Relaxed structures: CrTi on amorphous ZrO2

The learned potential PET-MAD made the oxide and the electrode by melting and quenching. DFT then relaxed the atoms toward forces of 0.1 eV/Å.

A periodic stack of oxide and electrode (Cr41O84Ti41Zr42), relaxed in r2SCAN:
208
Lattice="10.5 0 0 0 10.5 0 0 0 25.0329" pbc="T T T"
Zr 1.419 6.334 0.157
Zr 9.539 9.725 0.724
O 3.916 0.868 0.818
Zr 10.223 2.748 0.894
O 8.291 7.954 0.893
Zr 6.978 1.397 1.057
O 5.537 3.073 1.131
O 0.704 4.646 1.088
O 0.414 8.254 1.336
O 0.41 0.786 1.351
O 5.478 8.768 1.508
O 8.263 3.137 1.58
O 5.101 5.951 1.598
O 2.891 3.08 1.83
Zr 7.057 4.825 1.863
O 2.918 9.171 1.906
O 7.951 10.22 1.935
Zr 2.312 0.621 2.087
O 2.363 6.485 2.086
Zr 4.169 7.562 2.541
Zr 7.277 8.262 2.57
Zr 1.598 4.565 2.948
O 8.039 6.223 2.873
O 6.214 1.404 3.056
Zr 4.605 2.869 3.096
O 0.2 3.031 3.088
Zr 1.218 8.127 3.173
O 6.115 4.276 3.593
O 3.303 1.319 3.713
O 5.703 7.566 3.815
O 1.388 10.106 3.807
O 0.626 6.171 3.889
O 3.24 4.23 4.11
O 2.959 8.019 4.295
O 8.3 8.488 4.312
O 8.753 0.792 4.727
Zr 9.208 6.579 4.823
Zr 9.716 2.567 4.921
Zr 6.592 1.049 5.042
O 5.006 10.022 4.968
Zr 3.059 10.302 5.149
O 5.097 2.562 5.207
O 9.338 4.526 5.223
O 0.181 8.12 5.397
Zr 6.42 4.351 5.649
O 7.209 6.276 5.72
O 1.036 2.929 5.806
Zr 6.034 8.143 5.804
O 7.659 2.733 5.866
Zr 9.246 9.6 6.026
Zr 3.167 3.398 6.059
Zr 2.073 7.204 6.131
O 7.129 9.889 6.2
O 4.257 7.412 6.525
O 2.973 1.342 6.578
O 2.091 5.205 6.59
O 4.724 4.703 6.668
Ti 0.143 4.726 6.783
O 2.49 9.194 6.848
O 0.173 0.245 7.098
Cr 10.122 7.239 7.396
Ti 1.151 1.915 7.669
Ti 7.839 6.446 7.655
Cr 5.051 6.317 7.943
Ti 8.057 3.018 7.979
Ti 4.06 8.731 8.125
Ti 6.834 10.033 8.157
Ti 1.142 9.371 8.331
Ti 3.97 1.375 8.357
Ti 4.934 3.764 8.437
Ti 9.341 0.627 8.629
Ti 1.915 5.705 8.663
Cr 0.081 3.35 9.014
Cr 8.924 8.496 8.992
Cr 6.14 7.789 9.24
Cr 6.711 4.756 9.354
Cr 6.513 1.672 9.521
Ti 9.578 5.215 9.464
Cr 2.392 3.317 9.792
Ti 4.261 5.87 10.101
Cr 5.018 10.311 10.143
Cr 2.565 0.521 10.175
Cr 0.046 7.467 10.233
Cr 0.472 1.433 10.411
Cr 8.586 2.086 10.424
Cr 7.67 9.693 10.456
Ti 2.808 8.322 10.575
Cr 0.054 9.747 10.625
Ti 7.742 6.644 10.748
Ti 4.652 2.674 10.878
Cr 1.494 5.835 11.03
Ti 10.455 3.734 11.784
Ti 7.524 3.76 11.828
Ti 5.6 8.341 11.759
Cr 2.965 4.433 12.05
Cr 4.114 0.195 12.104
Ti 6.646 0.864 12.058
Ti 5.51 5.515 12.293
Cr 9.719 6.049 12.266
Cr 1.616 10.198 12.282
Ti 2.119 2.17 12.361
Cr 3.347 6.877 12.515
Ti 9.022 8.722 12.472
Ti 9.419 1.18 12.634
Cr 1.123 7.952 12.58
Cr 7.469 6.79 13.293
Ti 4.697 2.952 13.434
Cr 1.249 5.676 13.375
Cr 3.478 8.883 13.559
Cr 8.352 4.753 14.118
Ti 6.382 9.379 14.086
Cr 3.576 5.309 14.378
Cr 5.184 7.3 14.369
Ti 3.299 0.793 14.469
Ti 7.193 2.207 14.479
Cr 0.055 4.13 14.46
Cr 6.098 4.796 14.508
Ti 0.836 9.362 14.641
Ti 0.741 1.537 14.759
Ti 9.704 7.204 14.752
Cr 2.364 3.487 14.857
Cr 2.422 7.276 14.949
Ti 8.757 10.321 15.102
Cr 9.177 2.747 15.614
Cr 6.988 6.675 15.644
Cr 4.478 3.245 15.87
Cr 1.126 5.52 15.974
Ti 5.411 0.736 16.076
Cr 4.304 8.488 16.18
Cr 6.728 3.826 16.343
Cr 2.774 9.893 16.512
Ti 9.031 5.301 16.59
Ti 4.799 5.883 16.619
Cr 9.216 8.663 16.948
Ti 6.781 8.957 16.864
Ti 0.328 0.294 16.98
Ti 1.071 8.093 17.103
Ti 7.88 1.547 17.247
Ti 2.907 1.816 17.274
Ti 0.509 3.215 17.251
Cr 2.607 4.685 17.284
O 6.389 0.244 17.931
O 6.928 3.076 18.196
O 1.117 1.506 18.419
O 8.767 5.529 18.553
O 4.837 5.613 18.57
O 7.793 8.415 18.578
Zr 6.889 6.524 18.72
Zr 4.51 10.287 18.858
Zr 5.096 3.523 19.034
O 1.378 7.814 19.044
O 3.822 1.78 19.114
O 2.261 5.324 19.071
Zr 0.315 5.997 19.104
O 8.624 1.544 19.178
O 0.133 3.799 19.249
Zr 3.48 7.185 19.175
Zr 8.531 3.559 19.459
Zr 1.342 10.007 19.614
Zr 7.829 10.268 19.596
Zr 1.994 3.006 19.948
O 5.525 7.62 19.91
O 6.806 4.8 20.112
O 3.258 9.245 20.078
O 9.755 9.711 20.065
O 3.769 3.942 20.686
O 5.968 10.169 20.663
O 1.812 1.211 20.955
O 5.99 2.508 20.978
O 10.186 6.239 20.965
O 3.284 6.848 21.254
O 8.915 3.435 21.504
O 1.107 9.176 21.742
Zr 5.89 8.081 21.827
O 8.051 0.454 21.852
O 1.451 3.995 21.862
O 7.883 8.198 22.018
Zr 6.571 4.291 22.134
Zr 9.573 9.515 22.081
Zr 5.808 1.026 22.322
Zr 3.175 5.041 22.273
O 5.391 6.069 22.336
Zr 10.183 5.085 22.563
Zr 2.607 8.253 22.604
O 8.116 5.521 22.689
O 4.527 9.348 22.7
O 10.411 0.707 22.967
Zr 1.942 1 23.005
Zr 8.871 2.038 23.017
O 3.968 1.621 23.126
O 1.618 6.467 23.088
O 6.943 2.539 23.36
O 4.842 4.108 23.473
O 9.902 3.457 24.032
Zr 8.141 7.139 24.048
O 6.118 7.797 24.028
O 9.494 8.84 23.973
O 2.422 9.849 24.023
O 10.019 6.215 24.311
O 6.118 0.314 24.498
O 1.799 2.293 24.534
O 3.006 4.986 24.607
Zr 5.045 6.059 24.579
O 3.503 7.563 24.584
Zr 3.74 2.883 24.894
Zr 4.465 9.58 24.9
O 8.794 1.192 25.021
O 7.024 5.527 24.996

A periodic stack of oxide and electrode (Cr41O84Ti41Zr42), relaxed in r2SCAN:
208
Lattice="10.5 0 0 0 10.5 0 0 0 25.2659" pbc="T T T"
Zr 6.806 5.225 0.222
Zr 6.972 0.87 0.367
Zr 1.873 3.212 0.425
O 2.854 1.346 0.503
Zr 9.203 3.223 0.874
Zr 9.088 8.78 0.971
O 0.42 4.61 1.157
O 0.259 2.036 1.413
O 7.3 3.168 1.414
O 3.064 6.71 1.403
O 0.111 7.186 1.476
O 8.298 0.395 1.812
O 8.594 5.204 1.821
Zr 2.02 8.521 1.752
O 0.29 9.678 1.761
O 5.708 1.267 1.99
O 3.164 3.53 2.076
O 5.707 5.231 2.106
O 3.614 9.781 2.248
O 7.938 7.981 2.35
Zr 3.716 1.478 2.456
Zr 3.75 5.417 2.933
Zr 10.378 0.763 2.982
Zr 10.434 5.728 2.956
O 1.904 0.985 3.313
Zr 7.263 4.617 3.285
O 8.974 2.185 3.631
O 6.046 9.742 3.624
Zr 7.08 1.077 3.658
O 1.767 5.656 3.838
O 2.111 8.407 3.772
O 4.537 7.086 3.935
O 6.529 3.06 4.214
Zr 7.399 8.365 4.194
Zr 4.188 9.039 4.162
O 9.23 4.664 4.332
O 9.953 7.206 4.321
O 8.57 10.092 4.277
O 4.146 1.648 4.42
O 7.049 6.186 4.678
O 4.194 4.6 4.855
O 1.244 3.15 5.009
O 0.225 0.787 5.064
Zr 1.257 7.503 5.347
Zr 2.268 1.253 5.422
Zr 9.813 2.854 5.479
O 6.522 1.077 5.722
O 3.305 9.916 5.752
Zr 5.312 2.765 5.926
O 5.644 8.437 5.883
Zr 8.799 6.09 5.995
Zr 5.109 6.318 6.015
Zr 2.315 4.576 6.088
O 8.384 8.169 6.092
O 2.924 6.689 6.184
Zr 9.51 9.986 6.261
O 0.413 5.801 6.391
O 0.719 8.925 6.616
O 3.352 2.742 6.689
O 8.943 1.491 6.798
O 8.867 4.135 6.864
O 5.998 4.529 7.022
Ti 4.476 9.562 7.436
Ti 7.004 8.411 7.526
Ti 7.191 0.794 7.56
Ti 10.337 5.021 8.195
Ti 2.779 6.523 8.249
Ti 2.602 1.971 8.416
Ti 7.669 3.608 8.433
Ti 4.415 4.287 8.399
Ti 1.12 9.721 8.445
Ti 10.078 1.639 8.5
Ti 6.615 6.029 8.5
Cr 4.718 7.634 9.133
Cr 5.734 1.622 9.282
Cr 1.842 4.009 9.298
Ti 8.863 9.515 9.47
Cr 6.172 10.038 9.632
Ti 3.576 10.317 9.845
Cr 0.077 7.566 9.925
Cr 8.213 1.953 10.197
Cr 8.779 6.027 10.223
Cr 2.204 8.114 10.163
Cr 1.194 5.707 10.348
Cr 1.009 1.868 10.446
Cr 9.838 3.811 10.419
Ti 4.062 2.791 10.676
Ti 3.826 5.814 10.72
Ti 6.592 7.874 10.661
Ti 6.503 4.783 10.765
Cr 0.189 10.245 10.873
Ti 5.288 0.506 11.803
Ti 8.148 0.228 11.987
Ti 3.987 8.566 12.093
Ti 2.36 0.576 12.206
Ti 1.984 3.654 12.23
Cr 1.388 8.319 12.222
Ti 9.33 8.282 12.205
Ti 6.813 2.64 12.314
Ti 0.007 5.854 12.439
Cr 7.838 6.474 12.436
Cr 8.765 4.192 12.459
Ti 10.219 2.14 12.587
Cr 5.352 6.565 12.74
Cr 4.625 4.281 12.806
Ti 6.537 8.93 13.241
Cr 4.175 2.156 13.419
Ti 2.648 6.219 13.384
Cr 6.883 4.904 13.722
Ti 0.015 10.192 13.773
Cr 6.282 0.81 14.124
Cr 8.484 1.842 14.281
Cr 4.156 10.331 14.253
Cr 2.197 9.062 14.37
Cr 1.91 1.768 14.532
Ti 0.558 4.113 14.635
Cr 8.935 6.535 14.558
Cr 0.51 7.344 14.605
Cr 4.3 8.02 14.741
Cr 3.236 3.797 14.839
Cr 5.923 3.221 14.906
Cr 4.779 5.519 14.941
Cr 6.62 7.23 14.88
Cr 8.284 9.638 14.993
Cr 8.547 4.025 15.257
Cr 10.26 1.288 15.69
Cr 2.569 5.757 15.927
Cr 6.256 9.544 15.914
Cr 1.586 0.1 16.096
Cr 7.415 1.529 16.097
Ti 4.481 1.661 16.093
Cr 10.232 8.867 16.201
Cr 6.999 5.247 16.265
Ti 10.496 5.82 16.673
Ti 3.751 9.916 16.927
Ti 4.898 7.054 17.02
Ti 1.911 7.923 17.012
Ti 1.877 2.992 17.052
Ti 7.92 7.734 17.051
Ti 4.581 4.109 17.227
Ti 9.5 3.083 17.269
Cr 7.048 3.314 17.383
Ti 8.69 10.425 17.53
O 0.415 4.433 18.148
O 3.967 8.399 18.183
Ti 0.838 0.449 18.343
O 3.178 3.775 18.63
O 5.624 3.124 18.726
Zr 5.958 9.361 18.687
O 7.979 8.679 18.819
Zr 2.327 5.595 18.863
O 8.391 3.376 18.996
O 1.461 7.562 18.972
Zr 3.839 1.883 19.225
Zr 10.069 8.452 19.269
O 9.416 0.234 19.368
O 1.684 1.902 19.353
O 9.389 6.364 19.863
Zr 10.011 4.371 19.996
O 3.707 6.608 19.998
Zr 2.886 8.816 20.004
O 6.661 0.376 20.055
O 1.069 9.884 20.181
Zr 6.8 3.34 20.398
O 4.976 8.801 20.638
O 1.326 5.145 20.686
O 3.383 0.397 20.761
O 5.162 2.238 21.084
Zr 8.456 0.064 21.185
Zr 1.475 1.35 21.375
O 5.614 4.726 21.355
O 0.066 3.051 21.504
O 8.35 4.521 21.495
Zr 4.905 6.737 21.545
O 9.42 8.583 21.491
Zr 5.321 0.199 21.615
Zr 8.706 6.614 21.738
O 7.841 2.008 21.758
O 2.672 2.965 21.932
O 2.033 8.084 21.878
O 10.173 0.541 22.248
O 6.861 7.088 22.336
O 6.942 9.81 22.489
Zr 1.631 4.628 22.655
Zr 4.596 3.439 22.828
O 3.639 5.632 22.756
O 10.205 5.852 22.805
Zr 0.663 9.116 22.756
Zr 9.09 3.089 22.983
O 2.071 0.152 23.082
O 4.552 8.219 23.194
O 4.752 1.299 23.383
O 0.473 3.343 24.055
Zr 6.537 8.364 24.052
O 6.016 3.986 24.165
O 3.137 3.75 24.307
O 1.65 5.957 24.368
O 10.333 8.245 24.389
Zr 3.57 0.018 24.493
Zr 3.475 6.914 24.515
O 8.457 1.956 24.606
O 8.716 4.549 24.561
Zr 10.182 6.144 24.9
O 7.927 9.675 24.885
O 5.464 6.686 25.009
O 8.082 7.027 24.962
O 2.606 8.737 25.019
O 5.472 9.929 25.086

A periodic stack of oxide and electrode (Cr41O84Ti41Zr42), relaxed in r2SCAN:
208
Lattice="10.5 0 0 0 10.5 0 0 0 25.2571" pbc="T T T"
O 9.226 3.352 0.22
O 1.595 8.244 0.19
Zr 7.349 2.264 0.272
O 9.454 8.748 0.328
O 0.664 0.834 0.842
O 2.677 5.691 0.814
O 7.937 5.97 0.917
O 8.437 0.629 1.048
O 5.896 0.366 1.122
O 10.487 6.026 1.336
Zr 5.804 6.956 1.302
O 3.18 0.068 1.479
O 1.058 3.466 1.639
O 4.434 8.387 1.742
O 7.278 8.392 1.683
O 7.138 3.395 1.987
Zr 9.197 7.499 1.993
Zr 2.252 8.71 2.024
O 3.801 3.681 2.119
Zr 9.263 4.302 2.103
Zr 2.367 1.907 2.177
Zr 9.788 0.406 2.564
O 0.203 9.011 2.581
Zr 2.171 5.061 2.815
Zr 5.082 10.116 2.929
O 5.783 6.197 3.035
O 9.472 2.447 3.09
O 2.206 7.083 3.115
Zr 5.551 2.932 3.197
O 8.433 5.674 3.33
O 4.025 1.399 3.43
O 1.103 0.959 3.529
O 6.478 1.183 3.711
O 0.323 4.699 3.763
O 3.287 9.405 3.996
O 2.23 3.04 4.238
O 6.336 9.138 4.178
O 8.981 7.764 4.269
O 9.089 0.011 4.482
Zr 6.861 7.15 4.473
Zr 0.279 2.689 4.682
O 3.104 5.473 4.684
O 5.539 3.805 4.891
Zr 9.695 5.875 5.063
Zr 3.081 7.552 5.121
Zr 2.708 0.761 5.197
Zr 7.202 0.186 5.374
O 5.071 7.146 5.469
O 0.862 7.152 5.468
O 9.274 3.773 5.689
Zr 10.023 8.913 5.745
O 7.695 5.906 5.933
O 1.351 9.882 5.902
Zr 3.754 4.265 6.149
O 3.591 2.204 6.447
Zr 7.259 3.8 6.45
O 6.443 1.798 6.593
O 0.646 1.991 6.674
O 8.541 0.339 7.045
O 5.454 4.841 7.207
O 1.961 4.279 7.254
Ti 4.694 0.841 7.425
Ti 1.098 6.663 7.379
Ti 5.381 6.968 7.378
Ti 10.397 3.881 7.511
Ti 1.901 9.566 7.75
Ti 8.479 6.364 7.759
Ti 7.738 9.21 7.976
Cr 3.458 7.78 8.128
Ti 10.086 0.829 8.204
Ti 2.267 2.096 8.151
Ti 7.357 1.466 8.404
Cr 9.915 8.186 8.615
Cr 5.236 9.26 8.9
Cr 8.346 3.823 8.963
Ti 6.008 4.614 9.068
Ti 2.258 4.725 9.211
Ti 10.243 5.795 9.712
Cr 4.695 1.755 9.78
Ti 7.099 7.42 9.908
Ti 1.965 7.502 10.02
Cr 0.336 9.509 10.124
Ti 4.356 6.472 10.178
Ti 3.257 10.281 10.216
Ti 10.486 3.256 10.338
Cr 8.532 9.732 10.322
Cr 6.27 10.459 10.435
Cr 1.096 1.062 10.531
Cr 9.029 1.246 10.558
Ti 6.837 2.711 10.852
Cr 2.538 2.496 11.109
Ti 4.282 4.036 11.214
Ti 8.15 5.114 11.282
Ti 4.956 8.52 11.482
Ti 9.863 7.517 11.69
Ti 1.576 5.213 11.866
Cr 4.74 1.591 12.012
Cr 6.016 6.001 11.979
Cr 7.464 8.349 12.364
Ti 1.945 8.636 12.453
Ti 10.007 10.264 12.568
Ti 7.213 0.668 12.779
Ti 9.015 2.619 12.922
Cr 0.884 2.692 13.031
Ti 2.519 0.648 13.13
Cr 9.849 5.128 13.207
Ti 6.423 3.649 13.293
Ti 3.901 6.486 13.257
Cr 5.066 9.921 13.321
Cr 7.849 6.399 13.647
Ti 3.243 3.383 13.771
Cr 1.348 6.785 13.834
Cr 5.92 7.907 14.116
Cr 9.948 7.99 14.165
Cr 5.099 1.778 14.431
Ti 7.897 9.331 14.64
Cr 1.253 4.742 14.738
Cr 5.726 5.544 14.816
Cr 1.083 9.571 14.774
Cr 9.8 0.535 14.964
Ti 3.428 8.801 15.106
Cr 7.655 1.755 15.223
Cr 1.219 2.001 15.227
Cr 9.876 3.189 15.266
Ti 7.949 4.469 15.419
Cr 5.653 10.379 15.426
Cr 3.258 0.795 15.53
Cr 9.896 6.049 15.524
Cr 3.43 5.443 15.582
Cr 5.491 3.535 15.856
Cr 7.816 7.121 15.948
Cr 4.841 7.108 16.237
Ti 1.503 7.121 16.315
Ti 3.1 3.239 16.756
Cr 6.422 8.653 16.794
Ti 9.675 8.917 16.817
Cr 1.688 10.367 16.752
Cr 7.752 0.025 17.121
Cr 5.739 1.534 17.11
Ti 0.097 4.652 17.236
Ti 9.851 1.429 17.33
Cr 7.428 2.769 17.343
Ti 6.38 5.625 17.594
O 1.421 6.194 18.086
Zr 4.253 9.599 18.353
Zr 3.51 5.939 18.488
O 2.231 10.008 18.544
O 3.145 3.783 18.623
O 6.426 9.465 18.593
O 4.759 1.203 18.655
O 7.022 3.975 18.745
O 9.989 8.255 18.685
O 0.173 1.509 19.182
O 9.659 4.776 19.206
Zr 5.012 3.155 19.364
O 4.316 7.698 19.448
Zr 7.974 8.519 19.434
O 6.906 6.477 19.474
Zr 0.447 9.957 19.533
Zr 0.294 6.58 19.729
Zr 0.218 3.21 20.21
Zr 7.89 4.822 20.454
O 1.457 8.032 20.467
O 1.232 5.047 20.669
O 4.019 5.376 20.678
O 9.031 9.966 20.687
O 9.099 6.918 20.823
Zr 5.411 6.835 20.988
O 3.973 2.588 21.13
O 6.266 3.75 21.062
O 3.778 10.053 21.073
O 9.017 2.938 21.235
O 6.826 8.548 21.325
O 1.188 10.427 21.397
O 6.669 0.996 21.54
O 1.489 2.79 21.805
Zr 2.7 1.109 21.927
Zr 2.658 4.572 22.045
Zr 8.607 0.907 22.108
O 7.152 5.957 22.182
Zr 2.345 8.494 22.185
Zr 5.463 9.819 22.207
O 4.386 7.954 22.311
Zr 5.692 2.691 22.678
Zr 8.769 7.718 22.683
O 2.283 6.469 22.942
O 4.45 1.076 23.081
O 0.403 8.18 23.163
O 4.241 4.09 23.261
O 8.835 9.691 23.362
O 10.312 1.291 23.601
O 2.369 10.157 23.643
O 7.209 3.58 23.787
O 9.512 6.076 23.765
O 7.296 0.988 23.929
O 1.562 4.333 24.113
O 7.316 7.671 24.164
O 5.477 9.547 24.236
Zr 7.483 5.515 24.279
Zr 0.306 9.873 24.433
Zr 0.98 6.415 24.596
Zr 0.591 2.664 24.914
Zr 4.308 0.588 25.077
O 5.27 2.5 25.137
Zr 7.464 9.604 25.136
Zr 3.759 4.189 25.238
O 5.474 5.484 25.193
O 2.743 2.234 25.252

A periodic stack of oxide and electrode (Cr41O84Ti41Zr42), relaxed in r2SCAN:
208
Lattice="10.5 0 0 0 10.5 0 0 0 24.9535" pbc="T T T"
Zr 7.257 5.577 0.049
O 8.614 2.302 0.109
Zr 6.519 1.754 0.214
Zr 3.744 9.523 0.174
O 7.758 10.412 0.746
O 8.185 7.296 0.873
O 4.728 1.852 1.214
O 0.165 3.752 1.168
O 3.415 7.721 1.218
O 10.296 9.027 1.175
O 2.922 4.831 1.349
O 2.461 10.353 1.345
O 0.335 6.452 1.44
O 5.518 9.119 1.59
O 7.978 4.439 1.667
O 10.115 1.033 1.758
O 5.683 5.976 1.784
O 7.202 1.806 2.326
Zr 9.093 2.745 2.295
Zr 1.25 4.911 2.477
Zr 9.635 7.606 2.656
Zr 0.972 10.436 2.72
Zr 4.736 7.501 2.805
Zr 6.768 10.344 2.944
Zr 4.007 2.276 2.974
Zr 6.766 4.942 3.213
O 8.039 8.818 3.319
O 2.234 1.451 3.449
O 10.488 3.591 3.646
O 8.272 6.318 3.739
O 0.521 8.714 3.7
O 5.277 3.673 3.82
O 3.165 6.802 3.926
O 5.115 0.959 4.025
O 2.613 3.912 4.052
O 0.355 6.181 4.051
O 5.579 8.859 4.173
O 7.986 3.599 4.293
O 5.663 6.275 4.415
O 10.484 0.888 4.458
O 7.687 0.527 4.704
Zr 1.204 2.449 5.004
Zr 3.976 5.133 5.105
Zr 7.238 7.77 5.09
Zr 6.601 2.232 5.225
Zr 9.392 5.13 5.193
Zr 1.622 7.627 5.192
O 2.635 9.533 5.281
Zr 4.574 9.812 5.949
Zr 9.334 0.18 6.017
O 8.886 8.6 6.029
O 0.265 3.921 6.186
O 7.678 5.968 6.215
O 5.012 3.72 6.389
O 2.475 5.829 6.462
O 5.933 0.886 6.722
O 6.223 8.545 6.688
O 0.458 1.382 7.008
Ti 1.812 10.149 7.046
Ti 6.667 4.384 7.375
Ti 10.284 8.205 7.426
Ti 0.768 5.394 7.522
Ti 9.593 2.969 7.616
Ti 4.545 2.082 7.738
Ti 3.729 4.94 7.935
Cr 7.253 1.977 8.008
Cr 2.476 7.483 7.971
Ti 8.234 6.563 8.11
Cr 5.192 7.58 8.109
Ti 1.836 2.437 8.183
Ti 6.536 9.961 8.166
Cr 3.872 9.41 8.58
Ti 10.369 0.509 9.091
Cr 8.444 4.686 9.4
Cr 1.475 8.788 9.537
Cr 6.067 2.928 9.6
Cr 0.398 3.779 9.624
Cr 2.579 0.549 9.652
Ti 5.919 5.68 9.669
Cr 2.313 5.117 9.796
Ti 0.184 6.597 9.823
Cr 3.675 7.085 9.865
Ti 8.864 8.802 9.881
Cr 5.045 0.649 10.06
Cr 6.065 8.443 10.06
Ti 8.801 2.48 10.3
Ti 3.556 2.904 10.354
Ti 7.324 0.418 10.902
Cr 7.924 6.729 10.9
Cr 3.538 9.178 10.915
Ti 0.96 2.036 11.455
Ti 6.962 4.113 11.654
Cr 1.145 9.74 11.738
Cr 9.633 0.09 11.826
Ti 9.718 4.726 11.817
Cr 1.693 4.674 11.853
Ti 4.169 5.012 11.925
Cr 3.29 0.774 12.026
Cr 5.061 7.368 11.957
Ti 2.186 7.08 12.059
Ti 9.95 7.731 12.228
Cr 5.494 9.894 12.195
Cr 7.608 8.714 12.399
Ti 5.618 2.099 12.565
Cr 8.858 1.913 12.891
Cr 2.974 2.755 13.086
Cr 3.365 9.136 13.227
Ti 6.98 6.354 13.256
Cr 7.318 0.354 13.891
Cr 0.525 3.309 13.936
Ti 1.535 0.698 14.017
Cr 0.592 5.903 14.01
Ti 8.406 4.053 14.087
Cr 4.54 0.725 14.193
Ti 5.335 4.514 14.289
Cr 2.394 4.582 14.348
Ti 9.508 9.522 14.319
Ti 5.749 8.654 14.355
Ti 3.727 6.762 14.469
Cr 9.02 6.814 14.545
Ti 1.381 8.169 14.801
Cr 9.666 1.752 15.024
Cr 3.841 2.605 15.203
Ti 6.588 2.546 15.514
Cr 3.506 9.64 15.559
Cr 10.292 4.659 15.656
Cr 7.756 8.391 15.803
Cr 8.339 0.417 16.195
Ti 7.441 5.285 16.182
Cr 10.022 7.092 16.338
Ti 5.82 0.029 16.417
Ti 1.262 2.712 16.515
Ti 0.734 10.29 16.485
Cr 2.943 1.096 16.718
Ti 1.916 5.763 16.66
Ti 4.539 4.558 16.794
Cr 3.163 7.865 16.787
Ti 5.536 7.544 16.91
Ti 8.975 2.774 17.219
Cr 9.061 8.989 17.454
O 6.364 5.851 17.79
O 5.649 0.404 18.312
O 0.387 9.715 18.325
O 0.312 2.926 18.428
O 9.722 7.154 18.472
O 2.988 1.36 18.615
O 1.577 5.944 18.609
O 4.609 4.026 18.749
Zr 10.197 4.984 18.703
O 3.042 8.032 18.684
O 5.679 8.24 18.743
Zr 7.621 0.516 18.769
Zr 6.755 4.097 18.958
Zr 7.517 7.291 19.118
O 8.067 2.522 19.189
Zr 0.825 1.026 19.274
Zr 1.037 8.048 19.31
O 8.351 9.172 19.332
Zr 4.169 9.787 19.267
Zr 3.665 6.031 19.407
O 8.231 5.3 19.791
Zr 3.655 2.656 20.088
O 2.191 9.875 20.247
O 9.529 0.812 20.35
O 5.387 6.22 20.542
O 4.511 0.919 20.646
O 2.89 4.559 20.611
O 0.122 5.003 20.779
O 7.044 0.229 20.938
O 1.767 1.997 20.937
O 6.298 3.271 20.878
O 2.369 7.154 21.028
O 0.15 8.784 21.075
O 8.024 7.438 21.178
O 4.503 8.926 21.231
Zr 8.111 1.981 21.431
Zr 8.786 9.392 21.538
Zr 8.886 5.648 21.86
Zr 1.657 5.481 22.063
Zr 2.206 8.946 22.131
Zr 5.402 0.103 22.271
Zr 5.353 7.232 22.3
O 3.917 2.781 22.38
O 8.975 3.533 22.369
O 10.455 6.698 22.537
Zr 5.598 3.882 22.69
O 6.59 8.904 22.749
O 8.893 0.547 22.848
Zr 2.159 1.932 22.847
O 6.918 5.545 22.791
O 6.498 1.883 23.015
O 4.193 5.469 23.016
O 3.187 0.127 23.137
O 1.367 3.811 23.231
O 3.707 8.091 23.519
O 8.931 8.72 23.778
O 1.006 9.115 23.788
O 0.58 1.54 24.093
O 1.799 6.351 24.078
Zr 10.069 3.449 24.213
O 9.169 5.397 24.189
O 5.491 10.469 24.404
O 5.82 7.065 24.475
Zr 10.483 7.391 24.524
Zr 9.758 0.09 24.734
O 6.1 3.821 24.69
Zr 7.042 8.758 24.776
Zr 3.591 6.131 24.908
